Relaxed point defects in Ba8Pt5 (R-3m)

Each is one defect in a periodic cell, named by the atoms that it adds and removes. Nearby atoms may have rearranged, and its site needn't be the most stable one. Unless it was free, the lattice is the bulk crystal's, which may come from another functional.

One Ba vacancy (Ba31Pt20), relaxed in r2SCAN:
51
Lattice="-9.1148 -5.2625 7.3919 0 10.5249 7.3919 -9.1148 5.2625 -7.3919" pbc="T T T"
Pt -9.115 5.262 -7.379
Ba -11.284 4.01 -5.351
Ba -6.945 4.01 -5.351
Ba -9.115 7.768 -5.351
Pt -13.666 2.635 -3.68
Pt -4.563 2.635 -3.68
Pt -9.115 10.518 -3.68
Pt -9.115 0.01 0.01
Pt -13.664 7.889 0.01
Pt -4.566 7.889 0.01
Ba -11.332 -1.278 1.964
Ba -6.898 -1.278 1.964
Ba -13.679 2.628 2.039
Ba -9.115 2.563 1.953
Ba -4.551 2.628 2.039
Ba -15.887 6.613 1.964
Ba -11.453 6.612 1.953
Ba -6.777 6.612 1.953
Ba -2.342 6.613 1.964
Ba -13.67 10.452 1.964
Ba -9.115 10.532 2.039
Ba -4.559 10.452 1.964
Pt -15.863 1.366 3.647
Pt -2.366 1.366 3.647
Pt -9.115 13.055 3.647
Pt -9.115 -2.637 3.703
Pt -11.376 1.311 3.702
Pt -6.854 1.311 3.702
Pt -13.667 5.28 3.702
Pt -9.115 5.262 3.683
Pt -4.563 5.28 3.702
Pt -11.406 9.196 3.702
Pt -6.824 9.196 3.702
Pt -2.274 9.212 3.703
Ba -9.115 -0.009 5.359
Ba -13.701 0.089 5.424
Ba -4.529 0.089 5.424
Ba -15.888 3.878 5.424
Ba -11.459 3.909 5.432
Ba -6.77 3.909 5.432
Ba -2.341 3.878 5.424
Ba -13.68 7.898 5.359
Ba -4.549 7.898 5.359
Ba -9.115 7.97 5.432
Ba -11.302 11.821 5.424
Ba -6.927 11.821 5.424
Ba -9.115 5.262 9.444
Pt -6.841 3.95 11.095
Ba -9.115 2.702 12.839
Ba -11.332 6.543 12.839
Ba -6.898 6.543 12.839
